Relaxed point defects in NiSb23O37H5 (P1)

Each is one defect in a periodic cell, named by the atoms that it adds and removes. Nearby atoms may have rearranged, and its site needn't be the most stable one. Unless it was free, the lattice is the bulk crystal's, which may come from another functional.

One interstitial Ni atom (H10Ni3O74Sb46, charge +2, atomic moments summing to 2 μB), loosely relaxed in r2SCAN+rVV10:
133
Lattice="-7.7461 -11.082 -0.0222 3.8555 -5.5059 11.7497 -7.7733 11.1014 0.0639" pbc="T T T"
H -10.929 -0.97 0.5
H -3.228 -0.87 0.524
H -5.056 -2.004 0.862
H -12.807 -1.938 0.926
O -9.175 0.088 1.235
O -5.231 -2.858 1.323
O -10.03 -2.81 1.273
O -6.501 -0.053 1.342
O -1.542 0.012 1.321
O -12.885 -2.81 1.371
O -2.409 -2.898 1.479
O -14.081 -0.045 1.493
H -10.96 -2.827 1.599
Sb -8.033 -1.485 1.628
H -3.375 -2.955 1.66
Sb -0.118 -1.258 1.79
Ni -7.787 1.406 1.977
Sb -7.753 -6.981 2.113
Sb -3.841 -6.863 2.183
Sb -3.898 4.281 2.228
Sb -7.794 4.321 2.329
O -9.235 -8.271 2.437
H -12.483 -0.606 2.384
O -6.277 -8.26 2.484
O -10.17 -5.535 2.548
O -5.261 -5.513 2.485
H -5.43 -0.708 2.531
O -2.314 -5.615 2.572
O -9.132 2.804 2.615
O -6.443 2.811 2.615
O -5.366 5.601 2.581
O -11.709 -0.793 2.949
H -11.743 -1.75 3.137
H -4.517 -1.812 3.183
O -5.031 -1.009 3.374
O -7.782 -10.38 3.882
O -7.746 -6.18 3.943
O -3.86 -3.47 3.947
Sb -1.854 1.509 3.926
Sb -5.948 -9.579 3.952
O -3.805 -7.597 4.048
Sb -9.746 -4.278 4.023
Sb -5.675 -4.254 3.967
Sb -2.034 -4.21 3.989
O -11.542 -3.438 3.974
O -7.77 0.879 3.954
O -3.969 3.524 4.09
O -7.734 5.054 4.148
Sb -5.63 6.915 4.079
Sb -9.659 1.627 4.232
Sb -5.876 1.667 4.239
O -9.239 -8.277 5.366
O -6.336 -8.293 5.415
O -10.131 -5.544 5.511
O -5.312 -5.517 5.476
O -2.387 -5.499 5.496
O -9.194 2.95 5.599
O -6.323 2.973 5.628
O -5.295 5.619 5.564
Sb -7.787 -6.991 5.774
Sb -3.845 -6.792 5.87
Sb -3.87 4.285 5.931
Sb -3.816 -1.382 6.022
Sb -0.008 -1.187 6.014
Sb -7.703 -1.122 6.047
Sb -7.769 4.274 5.985
Sb -11.58 -1.394 6.077
O -5.329 -2.66 6.347
O -6.274 -10.981 6.355
O -13.055 -2.702 6.394
O -10.079 -2.686 6.406
O -2.354 -2.71 6.357
O -1.491 0.1 6.407
O -9.169 0.213 6.412
O -6.261 0.245 6.379
Sb -5.929 -9.668 7.776
O -7.78 -8.914 7.828
Ni -3.876 -8.32 7.78
O -3.843 -4.769 7.78
Sb -5.667 -4.008 7.756
Sb -2.001 -4.026 7.797
Sb 2.116 -4.012 7.831
O 0.02 -1.981 7.831
O -3.805 -11.772 7.858
Sb -1.822 -9.676 7.864
O -11.57 -4.736 7.89
Sb -9.742 -3.984 7.877
O -7.674 -1.91 7.852
O -3.876 -0.719 7.892
Sb -1.872 1.383 7.86
Sb -5.883 1.451 7.92
Ni -3.863 2.837 7.923
O -7.745 2.207 7.987
O -5.281 -13.82 9.312
O -6.297 -10.935 9.273
O -6.237 0.114 9.333
O -1.509 0.061 9.307
O -5.263 -2.855 9.393
O -2.355 -2.797 9.352
O -10.063 -2.705 9.376
O -9.206 0.103 9.352
Sb 0.011 -1.209 9.647
Sb -3.788 -12.545 9.676
Sb -3.898 -6.953 9.749
Sb -3.805 -1.47 9.698
Sb -7.718 -1.189 9.69
Sb -0.007 -7.083 9.832
Sb -7.815 -7.038 9.813
Sb -3.89 4.246 9.953
O -2.414 -5.679 10.143
O -5.342 -5.625 10.076
O -1.459 -8.374 10.247
O -6.32 -8.291 10.193
O 2.433 -5.538 10.211
O -9.238 -8.334 10.284
O -10.148 -5.579 10.307
O -6.301 2.816 10.382
Sb -5.708 -4.171 11.356
Sb -5.904 -9.689 11.527
O -3.936 -7.74 11.573
Sb -1.962 -4.414 11.58
Sb 2.12 -4.143 11.622
O -3.796 -14.516 11.689
O 0.078 -10.476 11.723
O -7.73 -10.442 11.735
Sb -1.77 -9.737 11.666
O -0.178 -6.281 11.716
O -7.809 -6.214 11.661
O -3.833 -3.543 11.749
Sb -9.776 -4.284 11.789
Sb -1.815 1.432 11.755
Sb -5.885 1.474 11.77
O -3.93 3.467 11.786

One interstitial Ni atom (H10Ni3O74Sb46, charge +4), loosely relaxed in r2SCAN+rVV10:
133
Lattice="-7.7461 -11.082 -0.0222 3.8555 -5.5059 11.7497 -7.7733 11.1014 0.0639" pbc="T T T"
O -3.983 -0.774 0.034
Sb -5.874 1.196 0.079
H -10.904 -0.942 0.554
H -3.163 -0.911 0.561
H -5.054 -2 0.913
H -12.778 -1.94 0.912
O -5.176 -2.887 1.329
O -9.269 -0.011 1.326
O -1.538 -0.022 1.318
O -10.111 -2.893 1.428
O -12.929 -2.803 1.363
O -6.363 -0.081 1.5
O -14.102 -0.013 1.487
O -2.516 -3.121 1.61
H -3.518 -3.036 1.589
H -11.077 -2.914 1.624
Sb -7.898 -1.317 1.787
Sb -0.085 -1.272 1.757
Sb -3.902 -6.97 2.046
Sb -7.75 -7.043 2.075
Sb -7.764 4.073 2.107
Sb -3.852 4.255 2.216
O -5.304 -5.577 2.336
O -6.283 -8.315 2.449
H -12.568 -0.627 2.371
O -9.221 2.734 2.421
O -9.201 -8.304 2.472
O -6.285 2.823 2.497
O -10.166 5.369 2.469
O -5.282 5.616 2.498
O -10.084 -5.596 2.577
H -5.102 -0.792 2.588
O -11.873 -0.795 3.036
H -11.817 -1.762 3.138
H -4.419 -2.02 3.293
O -4.585 -1.062 3.379
Sb -1.995 -4.205 3.54
Sb -5.947 -9.598 3.949
O -3.933 -7.672 3.911
Sb -5.949 -4.54 3.854
Sb -9.601 1.498 3.94
O -7.774 4.937 3.922
O -7.79 -10.41 3.985
O -7.465 -6.169 3.959
Sb -9.795 -4.228 3.985
O -11.6 -3.451 3.987
O -7.773 0.757 4.022
Sb -1.863 1.511 3.965
Sb -5.938 1.572 3.993
Sb -5.675 6.857 4.003
O -3.895 -3.664 4.069
O -3.914 3.482 4.065
O -9.211 -8.221 5.349
O -9.373 3.059 5.327
O -6.285 -8.303 5.443
O -2.514 -5.364 5.415
O -10.127 -5.519 5.484
O -5.07 -5.45 5.481
O -6.416 2.796 5.483
O -5.355 5.528 5.479
Sb -3.56 -7.098 5.733
Sb -7.741 -7.034 5.839
Sb -7.714 4.225 5.772
Ni -3.821 -4.092 5.887
Sb -3.844 4.283 5.877
Sb -0.058 -1.087 5.959
Sb -11.62 -1.381 6.077
Sb -7.792 -1.16 6.058
Sb -4.032 -1.074 6.146
O -2.563 -2.76 6.323
O -6.297 -10.985 6.388
O -5.144 -2.834 6.391
O -13.097 -2.684 6.406
O -10.073 -2.633 6.411
O -1.552 0.15 6.439
O -6.137 0.011 6.495
O -9.167 0.201 6.453
O -3.773 -4.539 7.693
Sb -5.924 -9.637 7.78
O -7.772 -8.857 7.795
O -11.581 -4.74 7.837
Sb 2.112 -4.025 7.817
O -0.248 -1.975 7.818
O -3.824 -11.726 7.853
Sb -1.833 -9.7 7.897
Ni -3.848 -8.263 7.851
Sb -9.758 -3.973 7.857
O -7.629 -1.953 7.875
Sb -5.928 1.472 7.894
Sb -1.874 1.455 7.92
O -7.775 2.201 7.892
Ni -3.903 2.859 7.892
Sb -1.735 -3.697 7.953
O -3.854 -0.6 8.026
Sb -5.707 -3.993 8.138
O -6.301 -10.933 9.219
O -5.334 -13.799 9.275
O -10.11 -2.707 9.359
O -9.229 0.094 9.377
O -1.493 0.139 9.352
O -6.286 0.205 9.392
O -5.308 -2.614 9.458
O -2.339 -2.635 9.468
Sb -3.829 -12.538 9.657
Sb -7.723 -1.181 9.713
Sb 0.012 -1.131 9.702
Sb -3.804 -1.351 9.84
Sb -7.81 -6.986 9.881
Sb -0.051 -6.985 9.897
Sb -3.855 -6.82 9.88
Sb -3.916 4.254 9.937
O -5.228 -5.348 10.104
O -1.492 -8.328 10.23
O 2.418 -5.514 10.191
O -9.224 -8.317 10.266
O -6.286 -8.208 10.256
O -10.167 -5.578 10.303
O -2.376 -5.559 10.276
O -6.362 2.864 10.431
Sb -1.815 -9.704 11.628
Sb -5.876 -9.597 11.62
Sb 2.088 -4.158 11.636
O -3.832 -14.499 11.694
O 0.013 -10.506 11.673
O -7.694 -10.43 11.677
O -3.93 -7.604 11.686
O -7.821 -6.227 11.74
Sb -5.636 -4.108 11.733
Sb -5.942 1.402 11.66
Sb -1.791 1.427 11.738
Sb -9.804 -4.258 11.767
O -3.801 -3.398 11.774
O -3.948 3.464 11.76

One interstitial Ni atom (H10Ni3O74Sb46, charge -2), loosely relaxed in r2SCAN+rVV10:
133
Lattice="-7.7461 -11.082 -0.0222 3.8555 -5.5059 11.7497 -7.7733 11.1014 0.0639" pbc="T T T"
O -7.788 2.099 0.043
O -11.714 -0.829 0.069
Sb -13.545 1.279 0.111
Ni -11.64 2.778 0.063
H -3.145 -0.896 0.523
H -10.886 -0.985 0.572
H -12.784 -2.001 0.923
H -5.041 -1.977 0.88
O -5.183 -2.833 1.336
O -1.485 0.043 1.298
O -12.978 -2.867 1.355
O -9.343 0.038 1.415
O -10.166 -2.873 1.452
O -2.359 -2.924 1.454
O -14.091 -0.015 1.497
O -6.38 -0.028 1.451
H -3.332 -2.897 1.593
H -11.12 -2.979 1.669
Sb -0.118 -1.282 1.738
Sb -7.897 -1.255 1.79
Sb -7.755 -6.98 2.095
Sb -3.871 -6.996 2.066
Sb -7.745 4.073 2.165
Sb -3.882 4.222 2.213
O -9.22 -8.289 2.439
O -2.414 -5.697 2.429
O -5.27 -5.618 2.415
H -4.886 -0.674 2.361
O -6.318 -8.274 2.492
O -10.154 -5.576 2.526
O -9.19 2.765 2.532
O -6.276 2.781 2.535
O -5.338 5.545 2.539
H -12.957 -0.783 2.574
O -4.211 -0.856 3.042
H -4.127 -1.826 3.093
H -12.141 -1.938 3.298
O -12.648 -1.119 3.439
O -7.752 -10.381 3.921
O -7.737 -6.169 3.925
Sb -2.04 -4.352 3.85
Sb -5.647 -4.326 3.895
O -11.596 -3.527 3.95
O -3.837 -3.545 3.895
Sb -1.826 1.503 3.947
Sb -5.921 -9.558 3.968
O -3.862 -7.689 3.957
Sb -9.774 -4.282 3.99
O -7.768 0.703 3.991
Sb -9.589 1.488 3.988
O -7.755 4.887 3.992
Sb -5.677 6.811 4.041
Sb -5.953 1.519 4.054
O -3.897 3.475 4.068
O -9.185 -8.265 5.371
O -6.301 -8.25 5.417
O -5.299 -5.588 5.388
O -2.389 -5.607 5.384
O -10.138 -5.567 5.47
O -9.231 2.769 5.462
O -6.36 2.818 5.482
O -5.315 5.537 5.529
Sb -7.752 -6.951 5.772
Sb -3.85 -6.877 5.784
Sb -7.816 4.103 5.824
Sb -3.856 4.246 5.899
Sb 0.035 -1.146 6.02
Sb -11.558 -1.351 6.118
Sb -3.837 -1.409 6.085
Sb -7.726 -1.268 6.21
O -6.244 -10.919 6.355
O -13.051 -2.664 6.4
O -10.118 -2.719 6.378
O -5.318 -2.711 6.365
O -2.356 -2.71 6.389
O -1.449 0.143 6.406
O -6.271 0.016 6.709
O -9.199 -0.016 6.762
Sb -5.884 -9.637 7.815
O -7.738 -8.863 7.827
Sb 2.133 -3.98 7.846
O -7.714 -2.511 7.772
O 0.049 -1.907 7.843
Sb -1.837 1.439 7.845
O -3.931 -11.713 7.884
Ni -3.873 -8.214 7.861
O -11.558 -4.689 7.914
O -3.876 -4.726 7.889
Sb -2.056 -3.982 7.89
Sb -9.671 -3.934 7.89
Sb -5.751 -3.948 7.863
O -3.781 -0.662 7.914
Ni -3.845 2.869 7.908
Sb -1.865 -9.714 8.023
Sb -5.835 1.394 8.06
O -7.743 2.059 8.152
O -5.269 -13.81 9.334
O -6.275 -10.902 9.29
O -5.346 -2.668 9.341
O -10.044 -2.554 9.288
O -1.435 0.174 9.323
O -2.366 -2.706 9.376
O -1.935 -10.88 9.62
Sb -3.783 -12.452 9.709
Sb 0.021 -1.161 9.663
O -5.731 0.265 9.659
Sb -3.889 -1.377 9.753
Sb -7.827 -1.277 9.773
Sb 0.002 -7.058 9.869
Sb -7.78 -6.958 9.909
Sb -3.972 -6.762 9.885
Sb -3.814 4.325 9.913
O 2.497 -5.487 10.199
O -9.226 -8.279 10.264
O -1.499 -8.278 10.302
O -6.312 -8.236 10.284
O -10.064 -5.502 10.349
O -5.439 -5.466 10.312
O -2.482 -5.524 10.291
O -6.266 2.86 10.393
O 0.047 -10.421 11.601
Sb 2.181 -4.104 11.608
O -3.716 -14.494 11.695
O -7.713 -10.422 11.715
Sb -1.814 -9.72 11.656
Sb -5.894 -9.597 11.656
O -4.004 -7.568 11.707
O -0.069 -6.214 11.708
Sb -5.779 -4.091 11.746
Sb -5.869 1.396 11.69
Sb -1.811 1.416 11.664
O -3.861 3.521 11.725
Sb -2.113 -4.235 11.762

One interstitial Ni atom (H10Ni3O74Sb46, charge -4), loosely relaxed in r2SCAN+rVV10:
133
Lattice="-7.7461 -11.082 -0.0222 3.8555 -5.5059 11.7497 -7.7733 11.1014 0.0639" pbc="T T T"
O -11.542 -4.944 0.018
Sb -13.508 1.208 0.066
O -7.756 2.091 0.058
H -10.974 -0.896 0.52
H -3.154 -0.88 0.515
H -12.716 -1.997 0.873
H -5.081 -2.006 0.895
O -12.865 -2.85 1.343
O -5.184 -2.872 1.344
O -1.475 0.008 1.268
O -9.351 0.054 1.345
O -10.113 -2.9 1.442
O -6.401 -0.061 1.439
O -2.357 -2.962 1.486
O -14.058 -0.028 1.503
H -11.089 -2.94 1.605
H -3.335 -2.91 1.598
Sb -0.085 -1.292 1.715
Sb -7.957 -1.26 1.774
Sb -7.757 -7.001 2.129
Sb -3.867 -7.027 2.059
Sb -7.736 4.061 2.15
Sb -3.845 4.204 2.253
O -2.417 -5.717 2.412
O -5.257 -5.638 2.397
H -12.656 -0.693 2.427
H -4.957 -0.703 2.37
O -9.218 -8.286 2.478
O -6.293 -8.287 2.499
O -9.184 2.766 2.533
O -6.266 2.774 2.527
O -5.305 5.536 2.548
O -10.132 -5.585 2.554
H -11.886 -1.864 3.13
H -4.193 -1.857 3.104
O -12.025 -0.895 3.148
O -4.29 -0.885 3.062
Sb -2.048 -4.342 3.806
O -7.767 -10.398 3.861
O -3.841 -7.712 3.95
O -7.711 -6.178 3.936
Sb -5.657 -4.38 3.892
O -3.857 -3.569 3.878
Sb -5.947 -9.581 3.973
Sb -9.766 -4.291 4.01
O -11.583 -3.5 3.96
O -7.761 0.711 3.99
Sb -9.592 1.486 3.983
Sb -1.856 1.457 4.014
O -7.75 4.896 3.966
Sb -5.67 6.852 3.988
Sb -5.944 1.534 4.057
O -3.922 3.492 4.112
O -2.365 -5.618 5.349
O -9.134 -8.323 5.42
O -6.27 -8.234 5.395
O -5.254 -5.6 5.392
O -9.228 2.784 5.447
O -10.174 -5.562 5.48
O -6.385 2.831 5.471
O -5.365 5.601 5.504
Sb -7.742 -6.98 5.843
Sb -3.817 -6.897 5.778
Sb -7.828 4.138 5.805
Sb -3.919 4.291 5.936
Sb -0.113 -1.12 5.988
O -1.739 0.044 5.957
Sb -11.584 -1.376 6.124
Sb -3.85 -1.357 6.096
Sb -7.68 -1.271 6.231
O -6.47 -10.808 6.385
O -13.075 -2.663 6.413
O -10.131 -2.718 6.36
O -5.337 -2.687 6.427
O -2.398 -2.713 6.357
O -9.186 -0.024 6.744
O -6.255 0.031 6.763
Sb -5.948 -9.519 7.8
O -7.537 -8.351 7.821
O -3.842 -4.75 7.848
Sb 2.138 -4.001 7.835
O -7.76 -2.523 7.781
Sb -1.89 1.334 7.834
O -3.936 -11.735 7.886
Ni -3.848 -8.228 7.85
O -11.564 -4.707 7.874
Sb -5.718 -3.989 7.878
Sb -2.046 -3.953 7.866
Sb -9.671 -3.94 7.867
O -0.21 -1.742 7.869
Ni -3.855 2.867 7.878
Sb -1.887 -9.73 8.003
O -3.646 -0.678 7.955
Sb -5.845 1.475 8.069
O -7.785 2.071 8.162
O -5.246 -13.831 9.312
O -6.477 -10.746 9.282
O -5.314 -2.71 9.348
O -10.055 -2.578 9.279
O -2.377 -2.792 9.434
O -1.906 -10.911 9.598
Sb -3.78 -12.479 9.708
Sb -0.044 -1.127 9.749
O -5.724 0.354 9.664
Sb -7.826 -7.018 9.772
Sb -3.807 -1.388 9.806
Sb -7.798 -1.261 9.768
Sb -0.034 -7.06 9.88
Sb -3.955 -6.8 9.874
O -1.733 -0.103 9.935
Sb -3.871 4.313 9.869
O -9.185 -8.395 10.226
O 2.456 -5.469 10.174
O -1.517 -8.297 10.323
O -6.29 -8.165 10.311
O -2.449 -5.572 10.286
O -10.124 -5.514 10.303
O -5.369 -5.446 10.253
O -6.295 2.894 10.437
O 0.056 -10.43 11.594
Sb -5.895 -9.598 11.613
Sb 2.204 -4.101 11.612
O -3.683 -14.529 11.681
Sb -1.81 -9.753 11.661
O -3.982 -7.582 11.701
O -7.924 -6.291 11.72
O -0.097 -6.213 11.719
Sb -5.745 -4.078 11.66
Sb -1.819 1.348 11.68
Sb -5.849 1.385 11.665
O -3.864 3.539 11.696
Sb -2.099 -4.273 11.752
Ni -7.779 -2.736 11.782

One interstitial Ni atom (H10Ni3O74Sb46, charge +3, atomic moments summing to 1 μB), loosely relaxed in r2SCAN+rVV10:
133
Lattice="-7.7461 -11.082 -0.0222 3.8555 -5.5059 11.7497 -7.7733 11.1014 0.0639" pbc="T T T"
O -3.97 -0.77 0.03
O -7.649 2.107 0.032
Sb -5.867 1.197 0.08
H -3.149 -0.925 0.547
H -10.904 -0.923 0.567
H -5.069 -2.002 0.917
H -12.778 -1.936 0.912
O -5.184 -2.892 1.325
O -9.264 -0.009 1.328
O -1.542 -0.027 1.322
O -10.111 -2.884 1.439
O -12.936 -2.797 1.362
O -6.354 -0.087 1.491
O -14.104 -0.024 1.488
O -2.491 -3.094 1.585
H -3.488 -3.026 1.598
H -11.078 -2.912 1.631
Sb -7.893 -1.317 1.788
Sb -0.091 -1.282 1.758
Sb -7.764 -7.056 2.043
Sb -3.911 -7 2.019
Sb -7.77 4.06 2.108
Sb -3.873 4.258 2.216
O -5.322 -5.617 2.302
O -9.224 -8.317 2.444
O -6.298 -8.334 2.426
H -12.566 -0.642 2.37
O -9.219 2.72 2.421
O -10.184 5.354 2.424
O -6.286 2.823 2.513
O -5.302 5.617 2.511
O -10.11 -5.587 2.569
H -5.219 -0.878 2.68
O -11.856 -0.803 3.019
H -11.807 -1.769 3.141
H -4.554 -2.1 3.403
Sb -1.995 -4.298 3.587
O -4.947 -1.218 3.559
Sb -5.929 -4.571 3.834
Sb -5.953 -9.616 3.929
O -3.92 -7.712 3.881
O -7.527 -6.197 3.909
O -7.825 4.929 3.924
O -7.797 -10.411 3.955
Sb -9.791 -4.23 3.982
O -3.907 -3.713 4.029
O -11.599 -3.445 3.979
O -7.758 0.743 4.022
Sb -9.598 1.487 3.951
Sb -1.862 1.51 3.955
Sb -5.929 1.566 4.012
Sb -5.676 6.865 4.015
O -3.907 3.49 4.067
O -9.192 -8.238 5.338
O -9.36 2.98 5.341
O -6.272 -8.297 5.405
O -5.188 -5.58 5.427
O -2.55 -5.424 5.379
O -10.132 -5.523 5.481
O -6.402 2.826 5.471
O -5.34 5.551 5.488
Sb -3.729 -7.073 5.716
Sb -7.728 -7.017 5.799
Sb -7.784 4.18 5.776
Ni -3.816 -4.084 5.873
Sb -3.855 4.285 5.882
Sb -7.725 -1.12 6.027
Sb -0.031 -1.107 6.01
Sb -11.603 -1.383 6.073
Sb -3.861 -1.084 6.16
O -6.285 -10.961 6.395
O -5.101 -2.761 6.396
O -13.092 -2.678 6.406
O -10.089 -2.661 6.401
O -2.441 -2.629 6.369
O -9.166 0.18 6.446
O -6.159 0.095 6.467
O -1.527 0.152 6.466
O -3.756 -4.488 7.708
O -3.818 -11.731 7.847
Sb -5.898 -9.627 7.794
O -7.745 -8.841 7.806
Ni -3.849 -8.254 7.846
Sb -9.757 -3.978 7.85
Sb 2.113 -4.015 7.82
Sb -1.831 -9.688 7.86
O -11.582 -4.743 7.851
O -0.162 -1.953 7.865
O -7.583 -1.941 7.853
Sb -5.923 1.489 7.882
Sb -1.844 1.479 7.932
O -7.774 2.226 7.884
Ni -3.889 2.866 7.894
Sb -1.764 -3.682 7.96
O -3.841 -0.558 8.039
Sb -5.698 -3.887 8.075
O -6.266 -10.913 9.246
O -5.316 -13.797 9.282
O -9.219 0.106 9.347
O -10.095 -2.706 9.351
O -6.277 0.22 9.376
O -1.465 0.16 9.366
O -5.285 -2.586 9.47
O -2.315 -2.601 9.487
Sb -3.81 -12.535 9.652
Sb -7.71 -1.162 9.689
Sb 0.041 -1.113 9.723
Sb -3.787 -1.32 9.85
Sb -7.786 -6.968 9.884
Sb -0.051 -6.982 9.89
Sb -3.861 -6.813 9.873
Sb -3.909 4.26 9.932
O -5.236 -5.37 10.135
O -1.489 -8.316 10.232
O 2.424 -5.514 10.192
O -9.206 -8.3 10.264
O -6.275 -8.197 10.271
O -10.161 -5.574 10.304
O -2.375 -5.555 10.28
O -6.359 2.87 10.417
Sb -1.814 -9.7 11.616
Sb -5.862 -9.585 11.633
Sb 2.088 -4.164 11.638
O -3.833 -14.506 11.696
O 0.016 -10.495 11.659
O -7.685 -10.412 11.689
O -3.925 -7.608 11.683
O -7.824 -6.221 11.75
Sb -5.628 -4.113 11.724
Sb -5.94 1.422 11.672
Sb -1.782 1.438 11.726
Sb -9.805 -4.264 11.776
O -3.945 3.467 11.755

One interstitial Ni atom (H10Ni3O74Sb46, charge +1, atomic moments summing to 1.1 μB), loosely relaxed in r2SCAN+rVV10:
133
Lattice="-7.7461 -11.082 -0.0222 3.8555 -5.5059 11.7497 -7.7733 11.1014 0.0639" pbc="T T T"
O -7.728 1.857 0.088
H -10.995 -0.778 0.416
H -3.234 -0.87 0.527
H -12.782 -1.959 0.867
H -5.119 -2.012 0.919
O -9.556 -0.141 0.943
O -12.922 -2.815 1.341
O -6.512 -0.175 1.317
O -1.559 -0.001 1.314
O -10.102 -2.919 1.361
O -5.189 -2.889 1.358
O -2.4 -2.905 1.481
O -14.109 -0.04 1.491
H -11.065 -2.891 1.574
H -3.371 -2.947 1.653
Sb -8.207 -1.381 1.67
Sb -0.128 -1.265 1.779
Sb -7.752 -6.99 2.111
Ni -7.679 1.23 2.116
Sb -3.842 -6.874 2.188
Sb -3.928 4.272 2.249
Sb -7.729 4.266 2.315
O -9.208 -8.301 2.434
H -12.55 -0.648 2.381
O -6.26 -8.248 2.488
O -5.257 -5.515 2.471
O -10.165 -5.571 2.563
O -2.325 -5.623 2.558
H -5.502 -0.748 2.558
O -9.012 2.738 2.641
O -5.338 5.658 2.564
O -6.235 2.982 2.687
O -11.812 -0.801 3.001
H -11.76 -1.766 3.134
H -4.523 -1.8 3.196
O -5.041 -0.999 3.39
O -7.761 -10.386 3.889
Sb -5.93 -9.572 3.949
O -7.735 -6.179 3.935
Sb -1.827 1.511 3.947
O -3.794 -7.605 4.049
Sb -9.733 -4.27 3.984
Sb -5.657 -4.249 3.959
Sb -2.014 -4.229 3.965
O -3.839 -3.476 3.951
O -11.53 -3.421 3.976
O -7.65 0.921 4.092
O -3.926 3.553 4.127
O -7.732 5.055 4.126
Sb -5.623 6.948 4.071
Sb -9.565 1.605 4.244
Sb -5.774 1.742 4.241
O -9.208 -8.267 5.372
O -6.318 -8.295 5.421
O -10.105 -5.504 5.517
O -5.3 -5.535 5.452
O -2.367 -5.499 5.487
O -5.285 5.644 5.549
O -9.177 2.964 5.61
O -6.284 2.997 5.67
Sb -7.758 -6.979 5.766
Sb -3.823 -6.792 5.867
Sb -3.797 -1.373 6.014
Sb 0.004 -1.185 6.008
Sb -7.658 -1.091 6.04
Sb -7.752 4.295 5.974
Sb -3.845 4.338 5.957
Sb -11.561 -1.38 6.076
O -6.255 -10.978 6.339
O -5.31 -2.644 6.334
O -13.051 -2.676 6.38
O -10.069 -2.669 6.402
O -2.328 -2.691 6.365
O -1.462 0.118 6.4
O -9.144 0.226 6.423
O -6.205 0.229 6.428
O -3.832 -4.753 7.736
Sb -5.915 -9.666 7.761
O -7.768 -8.918 7.837
Ni -3.871 -8.306 7.799
Sb -5.653 -3.989 7.76
Sb -1.997 -4.021 7.799
Sb 2.113 -3.984 7.815
O 0.045 -1.973 7.827
O -7.664 -1.897 7.845
O -3.795 -11.756 7.858
Sb -1.816 -9.673 7.878
O -11.577 -4.725 7.853
Sb -9.743 -3.977 7.857
O -3.826 -0.682 7.881
Sb -1.866 1.384 7.865
Sb -5.877 1.469 7.932
Ni -3.858 2.851 7.921
O -7.741 2.212 8.006
O -5.274 -13.805 9.301
O -6.279 -10.931 9.255
O -5.24 -2.791 9.337
O -1.496 0.047 9.295
O -2.352 -2.8 9.357
O -10.067 -2.711 9.366
O -9.2 0.093 9.353
O -6.224 0.132 9.353
Sb 0.039 -1.201 9.649
Sb -3.775 -12.538 9.672
Sb -3.782 -1.448 9.681
Sb -7.698 -1.191 9.688
Sb -7.869 -7.053 9.784
Sb -0.036 -7.085 9.848
Sb -3.964 -6.954 9.792
Sb -3.94 4.24 9.949
O -5.367 -5.547 9.97
O -2.446 -5.701 10.143
O -9.271 -8.382 10.24
O -6.343 -8.248 10.234
O 2.401 -5.526 10.202
O -1.465 -8.391 10.271
O -10.2 -5.583 10.273
O -6.308 2.828 10.394
Sb -5.735 -4.161 11.359
Sb -5.906 -9.664 11.552
O -4.001 -7.724 11.622
O -7.986 -6.277 11.638
Sb -2.009 -4.464 11.607
Sb 2.122 -4.138 11.631
O -3.792 -14.527 11.682
O -7.732 -10.455 11.696
O 0.077 -10.489 11.726
Sb -1.768 -9.741 11.699
O -0.185 -6.28 11.722
Sb -1.818 1.402 11.74
Sb -9.775 -4.323 11.763
Sb -5.889 1.467 11.769
O -3.946 3.462 11.779
